Relaxed structures from a DFT study of SiH2(NEt2)2 adsorbed on TiN(111), with a full layer of O in the places of the next N

They can include metastable forms and reference structures, such as a clean host or a free molecule. Learned potentials proposed many of the starting structures, and made any amorphous part.

A slab (C8H22N59O38SiTi76), relaxed in r2SCAN+rVV10 with the first 76 atoms held:
204
Lattice="13.0203 0 0 -6.5102 11.2759 0 0 0 33" pbc="T T F"
O 1.713 0.198 5
O 6.853 0.791 5
O 11.992 1.385 5
O 4.112 1.978 5
O 9.251 2.572 5
O 1.371 3.165 5
O 6.51 3.759 5
O -1.371 4.352 5
O 3.769 4.946 5
O 8.909 5.539 5
O 1.028 6.133 5
O 6.168 6.726 5
O -1.713 7.319 5
O 3.426 7.913 5
O -4.454 8.506 5
O 0.685 9.1 5
O 5.825 9.693 5
O -2.056 10.287 5
O 3.084 10.88 5
Ti 3.426 0.396 5.95
Ti 8.566 0.989 5.95
Ti 0.685 1.583 5.95
Ti 5.825 2.176 5.95
Ti 10.964 2.769 5.95
Ti 3.084 3.363 5.95
Ti 8.223 3.957 5.95
Ti 0.343 4.55 5.95
Ti 5.482 5.143 5.95
Ti -2.398 5.737 5.95
Ti 2.741 6.33 5.95
Ti 7.881 6.924 5.95
Ti 0 7.517 5.95
Ti 5.14 8.111 5.95
Ti -2.741 8.704 5.95
Ti 2.398 9.298 5.95
Ti -5.482 9.891 5.95
Ti -0.343 10.485 5.95
Ti 4.797 11.078 5.95
N 0 0 7.17
N 5.14 0.594 7.17
N 10.279 1.187 7.17
N 2.398 1.78 7.17
N 7.538 2.374 7.17
N -0.343 2.967 7.17
N 4.797 3.561 7.17
N 9.937 4.154 7.17
N 2.056 4.748 7.17
N 7.195 5.341 7.17
N -0.685 5.935 7.17
N 4.454 6.528 7.17
N -3.426 7.122 7.17
N 1.713 7.715 7.17
N 6.853 8.309 7.17
N -1.028 8.902 7.17
N 4.112 9.495 7.17
N -3.769 10.089 7.17
N 1.371 10.682 7.17
Ti 1.713 0.198 8.389
Ti 6.853 0.791 8.389
Ti 11.992 1.385 8.389
Ti 4.112 1.978 8.389
Ti 9.251 2.572 8.389
Ti 1.371 3.165 8.389
Ti 6.51 3.759 8.389
Ti -1.371 4.352 8.389
Ti 3.769 4.946 8.389
Ti 8.909 5.539 8.389
Ti 1.028 6.133 8.389
Ti 6.168 6.726 8.389
Ti -1.713 7.319 8.389
Ti 3.426 7.913 8.389
Ti -4.454 8.506 8.389
Ti 0.685 9.1 8.389
Ti 5.825 9.693 8.389
Ti -2.056 10.287 8.389
Ti 3.084 10.88 8.389
N 3.425 0.397 9.609
N 8.565 0.991 9.603
N 0.684 1.579 9.609
N 5.825 2.175 9.608
N 10.963 2.767 9.609
N 3.085 3.365 9.61
N 8.221 3.961 9.612
N 0.34 4.547 9.612
N 5.48 5.145 9.61
N -2.399 5.735 9.609
N 2.74 6.327 9.604
N 7.881 6.926 9.609
N 0.003 7.515 9.609
N 5.141 8.111 9.609
N -2.737 8.703 9.612
N 2.399 9.296 9.607
N -5.479 9.89 9.606
N -0.342 10.485 9.607
N 4.797 11.078 9.607
Ti 5.139 0.59 10.82
Ti 10.271 1.177 10.827
Ti 2.396 1.784 10.817
Ti 7.537 2.374 10.816
Ti -0.345 2.962 10.826
Ti 4.801 3.558 10.816
Ti 9.94 4.151 10.823
Ti 2.054 4.747 10.818
Ti 7.19 5.347 10.825
Ti -0.689 5.937 10.819
Ti 4.445 6.538 10.826
Ti -3.427 7.118 10.818
Ti 1.723 7.713 10.825
Ti 6.848 8.315 10.826
Ti -1.02 8.902 10.827
Ti 4.112 9.498 10.814
Ti -3.765 10.088 10.816
Ti 1.38 10.683 10.816
Ti 6.505 11.263 10.824
N 0.672 9.095 12.043
N 1.714 0.196 12.056
N 6.851 0.79 12.052
N 11.994 1.392 12.053
N 4.111 1.978 12.058
N 9.255 2.576 12.058
N 1.374 3.164 12.061
N 6.51 3.756 12.062
N -1.371 4.352 12.065
N 3.771 4.945 12.061
N 8.91 5.54 12.065
N 1.03 6.133 12.063
N 6.177 6.715 12.055
N -1.713 7.316 12.064
N 3.432 7.907 12.055
N -4.455 8.501 12.062
N 5.821 9.691 12.059
N -2.061 10.285 12.06
N 3.089 10.877 12.051
Ti 5.183 8.062 13.219
Ti 2.351 9.281 13.175
Ti 4.822 11.13 13.226
Ti 3.433 0.387 13.296
Ti 8.57 0.999 13.255
Ti 0.697 1.582 13.299
Ti 5.83 2.177 13.297
Ti 10.961 2.767 13.311
Ti 3.082 3.36 13.296
Ti 8.224 3.947 13.293
Ti 0.345 4.541 13.289
Ti 5.482 5.137 13.308
Ti -2.392 5.73 13.303
Ti 2.742 6.328 13.307
Ti 7.893 6.921 13.32
Ti 0.002 7.505 13.306
Ti -2.732 8.703 13.292
Ti -5.479 9.883 13.289
Ti -0.356 10.486 13.28
O 5.143 0.593 14.241
O 2.398 1.777 14.239
O 7.537 2.364 14.242
O -0.345 2.955 14.242
O 4.797 3.557 14.237
O 9.936 4.15 14.243
O 2.059 4.751 14.238
O 7.193 5.343 14.239
O -0.683 5.936 14.243
O 4.452 6.53 14.239
O -3.426 7.119 14.242
O 6.852 8.31 14.246
O -1.014 8.903 14.244
O -3.774 10.088 14.238
O 1.367 10.682 14.25
O 6.509 11.272 14.222
O 10.273 1.172 14.257
O 1.723 7.729 14.253
O 4.094 9.508 14.493
H 1.967 10.34 15.672
Si 4.025 9.235 16.126
H 11.95 0.411 16.328
H -5.249 10.599 16.301
H 3.755 7.822 16.4
H 7.236 0.94 16.539
H 9.756 0.738 16.627
H 1.408 8.276 16.622
N 2.436 10.095 16.587
H 1.153 0.953 16.95
N 5.31 9.745 17.085
C -5.657 11.193 17.117
H 0.482 9.64 17.218
C 5.845 11.115 17.164
C 9.11 0.145 17.277
C 1.462 9.162 17.257
C 7.79 0.864 17.476
H 7.038 8.691 17.646
H 5.554 7.773 17.728
H 7.994 1.88 17.815
C 5.985 8.755 17.936
H -5.199 10.859 18.05
H 11.998 0.323 18.084
H 7.159 0.382 18.223
H 3.127 11.252 18.215
H 2.833 8.323 18.709
C 1.853 8.804 18.673
H 1.124 8.1 19.075
H 1.872 9.675 19.33
C 5.866 9.063 19.423
H 4.82 9.106 19.734
H 6.331 10.018 19.674
H 6.364 8.288 20.008

The free adsorbate (C8H22N2Si), relaxed in r2SCAN+rVV10:
33
C8H22N2Si
Si -0.639 1.069 -0.508
H -0.475 1.577 -1.898
H -1.58 1.934 0.26
C 0.029 -2.514 -0.128
C -0.737 -1.609 -1.087
N -1.371 -0.474 -0.428
C -2.658 -0.743 0.194
C -3.821 -0.779 -0.792
H 0.848 -1.962 0.336
H -0.622 -2.888 0.665
H 0.446 -3.376 -0.653
H -0.047 -1.231 -1.85
H -1.492 -2.192 -1.628
H -2.607 -1.694 0.738
H -2.848 0.029 0.944
H -3.662 -1.529 -1.57
H -3.936 0.191 -1.279
H -4.756 -1.022 -0.282
C 3.103 0.426 -0.988
C 2.123 1.539 -0.631
N 0.961 1.073 0.108
C 1.184 0.71 1.502
C 1.391 1.906 2.426
H 2.615 -0.327 -1.61
H 3.491 -0.071 -0.098
H 3.956 0.828 -1.539
H 2.647 2.321 -0.066
H 1.772 2.016 -1.549
H 0.317 0.133 1.841
H 2.041 0.03 1.582
H 2.271 2.484 2.143
H 0.525 2.57 2.391
H 1.531 1.575 3.457

A slab (C8H22N59O38SiTi76), relaxed in rev-vdW-DF2 with the first 76 atoms held:
204
Lattice="13.0385 0 0 -6.5193 11.2917 0 0 0 33.0462" pbc="T T F"
O 1.715 0.198 5.007
O 6.863 0.792 5.007
O 12.009 1.387 5.007
O 4.118 1.981 5.007
O 9.264 2.576 5.007
O 1.373 3.169 5.007
O 6.519 3.764 5.007
O -1.373 4.358 5.007
O 3.774 4.953 5.007
O 8.921 5.547 5.007
O 1.029 6.142 5.007
O 6.177 6.735 5.007
O -1.715 7.329 5.007
O 3.431 7.924 5.007
O -4.46 8.518 5.007
O 0.686 9.113 5.007
O 5.833 9.707 5.007
O -2.059 10.301 5.007
O 3.088 10.895 5.007
Ti 3.431 0.397 5.958
Ti 8.578 0.99 5.958
Ti 0.686 1.585 5.958
Ti 5.833 2.179 5.958
Ti 10.979 2.773 5.958
Ti 3.088 3.368 5.958
Ti 8.234 3.962 5.958
Ti 0.344 4.556 5.958
Ti 5.49 5.15 5.958
Ti -2.401 5.745 5.958
Ti 2.745 6.339 5.958
Ti 7.892 6.934 5.958
Ti 0 7.527 5.958
Ti 5.147 8.122 5.958
Ti -2.745 8.716 5.958
Ti 2.401 9.311 5.958
Ti -5.49 9.905 5.958
Ti -0.344 10.5 5.958
Ti 4.804 11.094 5.958
N 0 0 7.18
N 5.147 0.595 7.18
N 10.293 1.189 7.18
N 2.401 1.782 7.18
N 7.549 2.377 7.18
N -0.344 2.971 7.18
N 4.804 3.566 7.18
N 9.951 4.16 7.18
N 2.059 4.755 7.18
N 7.205 5.348 7.18
N -0.686 5.943 7.18
N 4.46 6.537 7.18
N -3.431 7.132 7.18
N 1.715 7.726 7.18
N 6.863 8.321 7.18
N -1.029 8.915 7.18
N 4.118 9.508 7.18
N -3.774 10.103 7.18
N 1.373 10.697 7.18
Ti 1.715 0.198 8.401
Ti 6.863 0.792 8.401
Ti 12.009 1.387 8.401
Ti 4.118 1.981 8.401
Ti 9.264 2.576 8.401
Ti 1.373 3.169 8.401
Ti 6.519 3.764 8.401
Ti -1.373 4.358 8.401
Ti 3.774 4.953 8.401
Ti 8.921 5.547 8.401
Ti 1.029 6.142 8.401
Ti 6.177 6.735 8.401
Ti -1.715 7.329 8.401
Ti 3.431 7.924 8.401
Ti -4.46 8.518 8.401
Ti 0.686 9.113 8.401
Ti 5.833 9.707 8.401
Ti -2.059 10.301 8.401
Ti 3.088 10.895 8.401
N 3.43 0.4 9.624
N 8.576 0.984 9.625
N 0.688 1.586 9.62
N 5.844 2.165 9.611
N 10.987 2.774 9.625
N 3.084 3.375 9.625
N 8.231 3.967 9.624
N 0.352 4.562 9.622
N 5.48 5.154 9.623
N -2.418 5.742 9.61
N 2.745 6.339 9.622
N 7.891 6.934 9.619
N 0.008 7.527 9.624
N 5.141 8.114 9.624
N -2.739 8.715 9.623
N 2.402 9.301 9.623
N -5.493 9.901 9.623
N -0.343 10.498 9.621
N 4.811 11.11 9.611
Ti 0.004 0.009 10.833
Ti 5.153 0.587 10.835
Ti 10.29 1.193 10.83
Ti 2.399 1.797 10.844
Ti 7.556 2.378 10.83
Ti -0.321 2.988 10.835
Ti 4.826 3.531 10.799
Ti 9.948 4.154 10.832
Ti 7.178 5.357 10.835
Ti -0.724 5.939 10.799
Ti -3.438 7.13 10.831
Ti 6.85 8.309 10.84
Ti -1.016 8.91 10.843
Ti 4.133 9.545 10.799
Ti -3.774 10.101 10.813
Ti 1.379 10.671 10.837
Ti 2.073 4.792 10.886
Ti 4.422 6.531 10.886
Ti 1.741 7.694 10.886
N 3.802 4.914 12.033
N 0.984 6.134 12.032
N 3.45 7.967 12.033
N 1.718 0.199 12.074
N 6.866 0.785 12.076
N 12.014 1.392 12.076
N 4.127 1.982 12.067
N 9.264 2.574 12.077
N 1.372 3.164 12.069
N 6.516 3.754 12.068
N -1.379 4.364 12.067
N 8.914 5.545 12.073
N 6.179 6.733 12.064
N -1.718 7.319 12.066
N -4.461 8.52 12.07
N 0.686 9.116 12.07
N 5.828 9.715 12.063
N -2.057 10.298 12.075
N 3.098 10.895 12.07
Ti 3.105 3.395 13.226
Ti 0.357 4.586 13.226
Ti 5.461 5.143 13.229
Ti 0.024 7.497 13.223
Ti 5.115 8.118 13.22
Ti 2.427 9.28 13.236
Ti 3.427 0.396 13.311
Ti 8.573 0.982 13.316
Ti 5.812 2.2 13.344
Ti 10.992 2.768 13.317
Ti 8.236 3.97 13.319
Ti -2.369 5.752 13.342
Ti 7.864 6.925 13.331
Ti -2.735 8.717 13.312
Ti -5.487 9.895 13.308
Ti 4.796 11.06 13.344
Ti 0.7 1.611 13.354
Ti -0.32 10.472 13.356
O 6.864 8.322 14.242
O 0.001 0.003 14.255
O 5.154 0.59 14.255
O 10.298 1.185 14.256
O 2.405 1.781 14.255
O 7.545 2.376 14.256
O -0.343 2.971 14.255
O 4.801 3.569 14.27
O 9.951 4.163 14.255
O 7.202 5.346 14.255
O -0.682 5.941 14.265
O -3.438 7.126 14.254
O -1.03 8.91 14.253
O 4.122 9.5 14.27
O -3.776 10.099 14.258
O 1.375 10.696 14.255
O 2.051 4.742 14.405
O 4.484 6.548 14.416
O 1.708 7.732 14.409
Ti 2.754 6.335 14.915
H 0.202 6.632 16.234
H 3.683 4.201 16.408
H 5.738 8.391 16.382
H 8.099 7.659 16.588
H 3.205 8.682 16.703
H 4.915 5.415 16.787
H 7.018 6.281 16.865
N 2.925 6.09 17.03
C 3.961 4.99 17.127
H 1.396 4.633 17.163
C 0.448 6.576 17.302
C 7.338 7.253 17.27
C 6.175 8.233 17.378
C 1.604 5.628 17.591
H 0.634 7.595 17.671
H 6.551 9.22 17.702
H -0.451 6.198 17.81
Si 3.479 7.706 17.79
H 7.824 7.08 18.243
N 5.098 7.796 18.29
H 4.978 3.67 18.466
C 4.129 4.368 18.509
H 1.719 5.505 18.681
H 3.247 3.794 18.82
H 2.606 7.834 18.989
H 4.351 5.12 19.278
H 6.183 6.682 19.731
C 5.485 7.538 19.681
H 7.059 9.041 19.912
H 4.582 7.233 20.234
H 5.426 9.611 20.338
C 6.107 8.747 20.376
H 6.31 8.509 21.43

A slab (C8H22N59O38SiTi76), relaxed in vdW-DF2 with the first 76 atoms held:
204
Lattice="13.3432 0 0 -6.6716 11.5556 0 0 0 33.8184" pbc="T T F"
O 1.756 0.203 5.124
O 7.023 0.811 5.124
O 12.289 1.419 5.124
O 4.214 2.027 5.124
O 9.48 2.636 5.124
O 1.405 3.243 5.124
O 6.671 3.852 5.124
O -1.405 4.46 5.124
O 3.862 5.069 5.124
O 9.13 5.676 5.124
O 1.054 6.285 5.124
O 6.321 6.893 5.124
O -1.756 7.5 5.124
O 3.511 8.109 5.124
O -4.564 8.717 5.124
O 0.702 9.326 5.124
O 5.97 9.933 5.124
O -2.107 10.542 5.124
O 3.16 11.15 5.124
Ti 3.511 0.406 6.098
Ti 8.778 1.014 6.098
Ti 0.702 1.622 6.098
Ti 5.97 2.23 6.098
Ti 11.236 2.838 6.098
Ti 3.16 3.446 6.098
Ti 8.427 4.055 6.098
Ti 0.351 4.663 6.098
Ti 5.618 5.271 6.098
Ti -2.457 5.879 6.098
Ti 2.809 6.487 6.098
Ti 8.076 7.096 6.098
Ti 0 7.703 6.098
Ti 5.267 8.312 6.098
Ti -2.809 8.92 6.098
Ti 2.458 9.529 6.098
Ti -5.618 10.136 6.098
Ti -0.352 10.745 6.098
Ti 4.916 11.353 6.098
N 0 0 7.348
N 5.268 0.609 7.348
N 10.534 1.216 7.348
N 2.458 1.824 7.348
N 7.725 2.433 7.348
N -0.352 3.041 7.348
N 4.916 3.649 7.348
N 10.183 4.257 7.348
N 2.107 4.866 7.348
N 7.373 5.473 7.348
N -0.702 6.082 7.348
N 4.564 6.69 7.348
N -3.511 7.299 7.348
N 1.756 7.906 7.348
N 7.023 8.515 7.348
N -1.054 9.123 7.348
N 4.214 9.73 7.348
N -3.862 10.339 7.348
N 1.405 10.947 7.348
Ti 1.756 0.203 8.597
Ti 7.023 0.811 8.597
Ti 12.289 1.419 8.597
Ti 4.214 2.027 8.597
Ti 9.48 2.636 8.597
Ti 1.405 3.243 8.597
Ti 6.671 3.852 8.597
Ti -1.405 4.46 8.597
Ti 3.862 5.069 8.597
Ti 9.13 5.676 8.597
Ti 1.054 6.285 8.597
Ti 6.321 6.893 8.597
Ti -1.756 7.5 8.597
Ti 3.511 8.109 8.597
Ti -4.564 8.717 8.597
Ti 0.702 9.326 8.597
Ti 5.97 9.933 8.597
Ti -2.107 10.542 8.597
Ti 3.16 11.15 8.597
N 0.704 1.623 9.844
N 5.982 2.214 9.836
N 3.155 3.452 9.849
N 0.359 4.67 9.847
N 5.608 5.273 9.847
N -2.478 5.875 9.835
N 2.81 6.488 9.844
N 8.075 7.096 9.844
N 0.006 7.705 9.85
N 5.263 8.305 9.849
N -2.802 8.917 9.85
N 2.459 9.519 9.848
N -5.625 10.133 9.85
N -0.351 10.743 9.846
N 4.924 11.372 9.836
N 3.511 0.412 9.852
N 8.775 1.004 9.851
N 11.245 2.841 9.851
N 8.421 4.061 9.85
Ti 4.94 3.604 11.047
Ti -0.753 6.079 11.048
Ti 4.233 9.777 11.048
Ti -3.864 10.336 11.047
Ti 0.006 0.019 11.093
Ti 5.279 0.597 11.094
Ti 10.525 1.227 11.085
Ti 2.451 1.844 11.1
Ti 7.738 2.435 11.085
Ti -0.317 3.064 11.085
Ti 10.176 4.248 11.09
Ti 7.334 5.489 11.084
Ti -3.525 7.296 11.088
Ti 7.008 8.5 11.097
Ti -1.037 9.122 11.102
Ti 1.41 10.908 11.089
Ti 2.125 4.921 11.151
Ti 4.511 6.681 11.155
Ti 1.791 7.861 11.152
N 4.229 2.032 12.348
N 6.663 3.839 12.348
N -1.412 4.473 12.348
N 3.9 5.014 12.299
N 9.115 5.675 12.349
N 0.99 6.277 12.299
N 6.324 6.89 12.346
N -1.759 7.484 12.349
N 3.537 8.168 12.3
N -4.567 8.723 12.347
N 5.958 9.944 12.346
N 1.76 0.204 12.351
N 7.028 0.798 12.351
N 12.297 1.43 12.351
N 9.48 2.634 12.355
N 1.402 3.236 12.352
N 0.701 9.33 12.355
N -2.108 10.536 12.352
N 3.176 11.147 12.351
Ti 3.169 3.487 13.525
Ti 0.379 4.696 13.527
Ti 5.581 5.274 13.532
Ti 0.041 7.673 13.523
Ti 5.228 8.292 13.524
Ti 2.478 9.482 13.54
Ti 3.497 0.4 13.605
Ti 8.776 1.013 13.611
Ti 11.241 2.825 13.61
Ti 8.435 4.057 13.624
Ti -2.801 8.929 13.617
Ti -5.609 10.114 13.619
Ti 0.711 1.656 13.723
Ti 5.935 2.266 13.702
Ti -2.405 5.889 13.707
Ti 8.042 7.073 13.673
Ti -0.318 10.716 13.722
Ti 4.895 11.299 13.698
O -0.001 0.009 14.564
O 5.281 0.604 14.564
O 10.545 1.206 14.563
O 2.451 1.819 14.563
O 7.71 2.43 14.564
O -0.347 3.036 14.567
O 4.913 3.648 14.589
O 10.185 4.272 14.563
O 7.372 5.473 14.565
O -0.702 6.081 14.586
O -3.52 7.288 14.563
O 7.03 8.513 14.553
O -1.055 9.129 14.563
O 4.221 9.724 14.589
O -3.866 10.335 14.566
O 1.401 10.946 14.568
O 2.108 4.877 14.722
O 4.563 6.695 14.738
O 1.765 7.891 14.731
Ti 2.817 6.481 15.282
H 0.233 6.854 16.657
H 3.67 4.304 16.848
H 5.86 8.518 16.796
H 8.202 7.705 16.96
H 3.3 8.83 17.15
H 4.942 5.466 17.202
H 7.086 6.364 17.219
N 2.972 6.236 17.447
C 3.986 5.079 17.55
H 1.389 4.817 17.565
C 7.442 7.31 17.636
C 0.46 6.771 17.719
C 6.303 8.334 17.775
C 1.611 5.794 18.004
H 0.653 7.77 18.113
H 6.711 9.293 18.112
H -0.439 6.39 18.207
Si 3.572 7.854 18.22
H 7.926 7.106 18.595
N 5.206 7.915 18.706
H 4.963 3.726 18.891
C 4.149 4.451 18.944
H 1.717 5.66 19.083
H 3.253 3.919 19.263
H 2.713 7.999 19.413
H 4.407 5.19 19.704
H 6.309 6.806 20.149
C 5.604 7.645 20.112
H 7.154 9.178 20.366
H 4.713 7.327 20.659
C 6.216 8.865 20.827
H 5.526 9.711 20.807
H 6.426 8.612 21.869

A slab (C8H22N59O38SiTi76), relaxed in rev-vdW-DF2 with the first 76 atoms held:
204
Lattice="13.0385 0 0 -6.5193 11.2917 0 0 0 33.0462" pbc="T T F"
O 1.715 0.198 5.007
O 6.863 0.792 5.007
O 12.009 1.387 5.007
O 4.118 1.981 5.007
O 9.264 2.576 5.007
O 1.373 3.169 5.007
O 6.519 3.764 5.007
O -1.373 4.358 5.007
O 3.774 4.953 5.007
O 8.921 5.547 5.007
O 1.029 6.142 5.007
O 6.177 6.735 5.007
O -1.715 7.329 5.007
O 3.431 7.924 5.007
O -4.46 8.518 5.007
O 0.686 9.113 5.007
O 5.833 9.707 5.007
O -2.059 10.301 5.007
O 3.088 10.895 5.007
Ti 3.431 0.397 5.958
Ti 8.578 0.99 5.958
Ti 0.686 1.585 5.958
Ti 5.833 2.179 5.958
Ti 10.979 2.773 5.958
Ti 3.088 3.368 5.958
Ti 8.234 3.962 5.958
Ti 0.344 4.556 5.958
Ti 5.49 5.15 5.958
Ti -2.401 5.745 5.958
Ti 2.745 6.339 5.958
Ti 7.892 6.934 5.958
Ti 0 7.527 5.958
Ti 5.147 8.122 5.958
Ti -2.745 8.716 5.958
Ti 2.401 9.311 5.958
Ti -5.49 9.905 5.958
Ti -0.344 10.5 5.958
Ti 4.804 11.094 5.958
N 0 0 7.18
N 5.147 0.595 7.18
N 10.293 1.189 7.18
N 2.401 1.782 7.18
N 7.549 2.377 7.18
N -0.344 2.971 7.18
N 4.804 3.566 7.18
N 9.951 4.16 7.18
N 2.059 4.755 7.18
N 7.205 5.348 7.18
N -0.686 5.943 7.18
N 4.46 6.537 7.18
N -3.431 7.132 7.18
N 1.715 7.726 7.18
N 6.863 8.321 7.18
N -1.029 8.915 7.18
N 4.118 9.508 7.18
N -3.774 10.103 7.18
N 1.373 10.697 7.18
Ti 1.715 0.198 8.401
Ti 6.863 0.792 8.401
Ti 12.009 1.387 8.401
Ti 4.118 1.981 8.401
Ti 9.264 2.576 8.401
Ti 1.373 3.169 8.401
Ti 6.519 3.764 8.401
Ti -1.373 4.358 8.401
Ti 3.774 4.953 8.401
Ti 8.921 5.547 8.401
Ti 1.029 6.142 8.401
Ti 6.177 6.735 8.401
Ti -1.715 7.329 8.401
Ti 3.431 7.924 8.401
Ti -4.46 8.518 8.401
Ti 0.686 9.113 8.401
Ti 5.833 9.707 8.401
Ti -2.059 10.301 8.401
Ti 3.088 10.895 8.401
N 3.43 0.397 9.622
N 8.577 0.992 9.617
N 0.685 1.582 9.622
N 5.833 2.179 9.622
N 10.979 2.771 9.622
N 3.089 3.369 9.623
N 8.233 3.966 9.625
N 0.341 4.553 9.625
N 5.488 5.152 9.623
N -2.403 5.743 9.623
N 2.744 6.336 9.618
N 7.892 6.935 9.622
N 0.002 7.526 9.622
N 5.147 8.123 9.621
N -2.741 8.715 9.624
N 2.403 9.309 9.62
N -5.487 9.904 9.619
N -0.342 10.499 9.62
N 4.803 11.094 9.62
Ti 5.146 0.592 10.836
Ti 10.287 1.179 10.841
Ti 2.399 1.786 10.833
Ti 7.547 2.377 10.832
Ti -0.346 2.967 10.842
Ti 4.807 3.564 10.832
Ti 9.953 4.157 10.838
Ti 2.057 4.753 10.834
Ti 7.202 5.354 10.841
Ti -0.689 5.945 10.834
Ti 4.452 6.546 10.84
Ti -3.432 7.129 10.834
Ti 1.724 7.724 10.839
Ti 6.858 8.326 10.84
Ti -1.023 8.914 10.843
Ti 4.118 9.51 10.833
Ti -3.771 10.103 10.832
Ti 1.381 10.699 10.832
Ti 6.515 11.28 10.839
N 1.716 0.198 12.071
N 6.859 0.791 12.066
N 12.011 1.393 12.069
N 4.116 1.98 12.073
N 9.268 2.581 12.072
N 1.375 3.168 12.076
N 6.519 3.762 12.076
N -1.373 4.358 12.08
N 3.776 4.951 12.076
N 8.922 5.547 12.079
N 1.03 6.141 12.077
N 6.185 6.725 12.069
N -1.716 7.326 12.078
N 3.436 7.918 12.069
N -4.46 8.513 12.075
N 0.673 9.108 12.058
N 5.829 9.706 12.073
N -2.063 10.3 12.074
N 3.093 10.892 12.065
Ti 5.19 8.074 13.235
Ti 2.354 9.294 13.195
Ti 4.828 11.145 13.247
Ti 3.436 0.388 13.314
Ti 8.582 0.999 13.266
Ti 0.697 1.582 13.317
Ti 5.838 2.179 13.312
Ti 10.975 2.769 13.329
Ti 3.086 3.365 13.314
Ti 8.235 3.953 13.313
Ti 0.346 4.548 13.31
Ti 5.488 5.144 13.325
Ti -2.397 5.739 13.318
Ti 2.746 6.338 13.319
Ti 7.903 6.933 13.336
Ti 0.002 7.517 13.322
Ti -2.737 8.716 13.312
Ti -5.489 9.898 13.299
Ti -0.354 10.502 13.298
O 5.149 0.594 14.268
O 10.287 1.173 14.284
O 2.401 1.78 14.267
O 7.548 2.368 14.268
O -0.346 2.961 14.269
O 4.804 3.562 14.265
O 9.949 4.156 14.271
O 2.062 4.758 14.265
O 7.203 5.351 14.267
O -0.684 5.944 14.27
O 4.46 6.541 14.266
O -3.431 7.13 14.27
O 1.723 7.74 14.279
O 6.86 8.321 14.271
O -1.017 8.915 14.271
O -3.779 10.101 14.264
O 1.372 10.696 14.278
O 6.516 11.289 14.254
O 4.1 9.516 14.513
H 2.012 10.42 15.711
Si 4.031 9.215 16.157
H -5.188 10.502 16.312
H 3.68 7.808 16.407
H 12.059 0.329 16.469
H 7.392 1.11 16.587
N 2.477 10.162 16.637
H 9.897 0.759 16.684
H 1.367 8.379 16.654
H 1.269 0.787 17.115
N 5.364 9.63 17.112
C -5.571 11.03 17.194
C 9.218 0.189 17.334
C 1.46 9.262 17.303
H 0.494 9.786 17.267
C 5.945 10.982 17.267
C 7.932 0.976 17.535
H 5.607 7.586 17.523
H 7.107 8.498 17.483
C 6.061 8.543 17.825
H 8.19 1.978 17.906
H -5.098 10.601 18.09
H 12.135 0.128 18.229
H 7.259 0.511 18.267
H 3.218 11.283 18.282
C 1.83 8.87 18.721
H 2.791 8.338 18.758
H 1.06 8.192 19.114
C 6.002 8.684 19.344
H 1.887 9.737 19.394
H 4.962 8.671 19.705
H 6.466 9.62 19.685
H 6.54 7.851 19.822
